Relaxed point defects in In6ReO12 (R-3)

Each is one defect in a periodic cell, named by the atoms that it adds and removes. Nearby atoms may have rearranged, and its site needn't be the most stable one. Unless it was free, the lattice is the bulk crystal's, which may come from another functional.

One In vacancy (In35O72Re6, net moment 3 μB), relaxed in r2SCAN:
113
Lattice="0 11.0008 2.976 -9.5269 5.5004 -2.976 -9.5269 22.0015 14.8799" pbc="T T T"
O -8.692 6.822 -1.95
O -3.646 4.323 -0.535
O -8.638 9.17 -0.47
In -2.57 2.44 -0.276
In -5.632 4.866 -0.167
In -7.278 10.726 -0.184
Re -9.533 16.486 0.007
O -1.171 3.732 0.607
O -5.873 12.118 0.571
O -4.094 6.677 0.968
O -3.508 9.532 0.98
O -8.766 15.144 1.039
O -6.039 8.589 1.134
O -7.899 10.921 1.964
O -10.083 12.618 1.95
O -1.981 5.63 2.4
O -3.891 11.878 2.437
O -6.732 13.952 2.415
In -12.023 13.438 2.725
In -0.851 7.467 2.776
In -6.075 12.019 2.789
In -10.991 20.185 2.836
In -3.476 9.939 3.127
In -8.662 14.405 3.144
In -11.822 16.696 3.287
In -8.459 18.217 3.251
O -10.549 18.266 3.273
O -2.756 8.026 3.471
O -5.636 10.09 3.538
O -10.652 14.836 3.547
O -7.603 16.339 3.472
O -1.55 11.033 3.98
O -8.631 12.362 4.007
O -3.415 13.533 4.777
O -10.332 20.973 4.776
O -5.933 12.49 4.917
O -5.462 15.36 4.969
O -8.284 18.252 5.341
O -3.615 9.819 5.351
O -8.59 14.701 5.428
O -11.775 16.444 5.388
O -13.426 22.935 5.406
In -7.361 16.357 5.736
In -5.585 10.402 5.791
In -10.744 14.776 5.779
Re -4.822 13.775 5.911
Re -9.501 21.984 5.962
In -8.126 12.773 6.099
In -3.938 17.134 6.1
In -13.392 17.43 6.083
In -12.999 21.026 6.11
In -6.959 19.535 6.198
O -12.329 19.168 6.488
O -15.16 21.076 6.533
O -5.889 17.653 6.575
O -4.242 12.134 6.881
O -3.666 15.033 6.909
O -11.088 22.219 6.946
O -6.222 13.939 7.085
O -8.863 20.712 7.074
O -12.798 24.614 7.842
O -7.899 16.272 7.9
O -15.225 23.413 7.939
O -15.011 26.117 7.896
O -10.18 17.881 8.039
O -6.748 19.485 8.397
O -13.124 20.969 8.372
In -12.063 19.031 8.588
In -6.175 17.502 8.795
In -15.138 21.327 8.778
Re -9.525 16.507 8.924
Re -14.261 24.759 8.934
In -11.682 22.26 9.114
In -8.614 19.935 9.232
O -10.368 23.823 9.403
O -10.637 20.32 9.451
O -7.528 21.849 9.534
O -15.427 28.634 9.456
O -13.611 23.29 9.948
O -8.425 17.813 9.973
O -15.903 24.837 9.973
O -13.495 25.923 10.074
O -10.521 26.149 10.897
O -17.442 27.445 10.856
O -11.459 22.177 11.291
O -8.384 23.719 11.321
O -13.382 28.425 11.323
O -8.696 20.218 11.41
O -16.275 30.422 11.401
In -7.349 21.772 11.732
In -10.411 24.062 11.661
In -15.573 28.486 11.679
In -8.175 18.276 12.103
In -12.885 26.53 12.132
In -7.027 25.089 12.158
In -18.18 30.968 12.173
O -12.331 24.524 12.423
O -15.119 26.588 12.443
O -17.076 32.826 12.498
O -8.868 26.066 13.028
O -11.129 27.534 13.028
O -12.739 30.129 13.745
O -10.222 23.362 13.781
O -15.233 28.957 13.822
O -14.867 31.853 13.871
O -17.889 34.661 14.357
In -10.949 31.207 14.716
Re -14.253 30.219 14.846
In -13.426 33.578 15.026
In -11.719 27.699 15.082
In -16.428 36.022 15.07
O -10.394 29.289 15.415
O -10.276 31.653 16.791
